Relaxed surfaces of Ga2AlAs3 (I-4m2)

Miller indices refer to the conventional cell with roughly a = 4.0 Å, c = 17.0 Å. A slab's termination, or an adsorbate's site, needn't be the most stable one. Unless it was free, the lattice is the bulk crystal's, which may come from another functional.

A (116) slab (6 Al, 18 As and 12 Ga atoms), relaxed in r2SCAN:
36
Lattice="5.6726 0 0 0 12.0267 0 0 0 23.9655" pbc="T T F"
As 4.312 3.997 6.746
As 4.332 8.017 6.74
As 4.328 12.015 6.734
Ga 3.149 1.987 7.429
Al 3.16 6.013 7.435
Ga 3.146 10.014 7.421
Al 5.559 4.003 8.866
Ga 5.561 8.011 8.884
Ga 5.561 12.012 8.879
As 1.308 1.996 9.003
As 1.311 6.005 8.994
As 1.313 10.011 9.003
As 4.179 3.994 10.932
As 4.174 8.008 10.945
As 4.175 12.017 10.943
Al 2.743 1.993 11.018
Ga 2.748 6.002 11.019
Ga 2.745 10.011 11.023
Ga 5.581 3.996 12.942
Ga 5.585 8.005 12.946
Al 5.58 12.014 12.948
As 1.339 1.99 13.022
As 1.338 5.999 13.02
As 1.343 10.012 13.034
As 4.149 3.996 14.963
As 4.148 8.002 14.972
As 4.144 12.011 14.962
Ga 2.725 1.994 15.086
Ga 2.725 5.996 15.081
Al 2.723 10.004 15.099
Ga 0.31 3.993 16.544
Al 0.323 7.994 16.531
Ga 0.312 12.02 16.537
As 1.491 1.992 17.232
As 1.496 5.99 17.225
As 1.476 10.009 17.22

A (100) slab (6 Al, 18 As and 12 Ga atoms), relaxed in r2SCAN:
36
Lattice="4.0111 0 0 0 16.9989 0 0 0 23.9678" pbc="T T F"
As 2.006 9.855 6.74
As 2.006 15.519 6.74
As 2.006 4.168 6.752
Ga 0 5.346 7.434
Ga 0 11.022 7.433
Al 0 16.679 7.422
Ga 2.006 2.941 8.895
Al 2.006 8.607 8.868
Ga 2.006 14.284 8.88
As 0 1.515 9.002
As 0 7.191 8.999
As 0 12.865 8.999
As 2.006 9.991 10.93
As 2.006 15.668 10.949
Al 0 0.094 11.028
As 2.006 4.326 10.951
Ga 0 5.752 11.021
Ga 0 11.424 11.011
Al 2.006 8.593 12.94
Ga 2.006 14.252 12.947
As 0 1.492 13.038
Ga 2.006 2.924 12.956
As 0 7.169 13.018
As 0 12.825 13.017
As 2.006 4.366 14.969
As 2.006 10.015 14.966
As 2.006 15.691 14.968
Al 0 0.107 15.1
Ga 0 5.785 15.087
Ga 0 11.44 15.073
Ga 2.006 2.522 16.534
Al 2.006 8.18 16.546
Ga 2.006 13.846 16.534
As 0 1.356 17.227
As 0 7.019 17.228
As 0 12.668 17.216

A (001) slab (4 Al, 12 As and 8 Ga atoms), relaxed in r2SCAN with the first 14 atoms held:
24
Lattice="5.6726 0 0 0 5.6726 0 0 0 30.9389" pbc="T T F"
As 1.418 1.418 11.22
As 4.254 4.254 11.22
Al 0 0 12.634
Al 2.836 2.836 12.634
As 4.254 1.418 14.048
As 1.418 4.254 14.048
Ga 2.836 0 15.469
Ga 0 2.836 15.469
As 1.418 1.418 16.884
As 4.254 4.254 16.884
Ga 0 0 18.298
Ga 2.836 2.836 18.298
As 4.254 1.418 19.719
As 1.418 4.254 19.719
Ga 0 0 8.105
As 4.061 1.612 8.258
As 1.612 4.061 8.258
Ga 2.836 0 9.776
Ga 0 2.836 9.776
Al 2.836 0 21.152
Al 0 2.836 21.152
As 1.228 1.228 22.658
As 4.445 4.445 22.658
Ga 2.836 2.836 22.779

A (101) slab (4 Al, 12 As and 8 Ga atoms), relaxed in r2SCAN with the first 10 atoms held:
24
Lattice="4.0111 0 0 -2.0056 8.7329 0 0 0 28.5797" pbc="T T F"
Al 2.006 7.812 11.199
As 2.006 3.215 12.175
Ga 0 4.591 12.499
As 2.006 8.728 13.475
Ga 2.006 1.378 13.802
As 0 5.514 14.778
Al 2.006 6.891 15.103
As 2.006 2.294 16.079
Ga 0 3.67 16.403
As 2.006 7.806 17.379
As 0 7.234 6.781
Al 2.006 8.205 7.692
As 2.006 4.05 8.062
Ga 0 5.441 8.509
As 0 0.955 9.622
Ga 2.006 2.394 9.797
As 0 6.42 10.877
Ga 2.006 0.459 17.644
As 0 4.665 18.691
Al 2.005 6.033 19.099
As 2.006 1.392 20.029
Ga 0 2.738 20.117
Ga 0 7.962 21.115
As 2.005 6.681 21.497
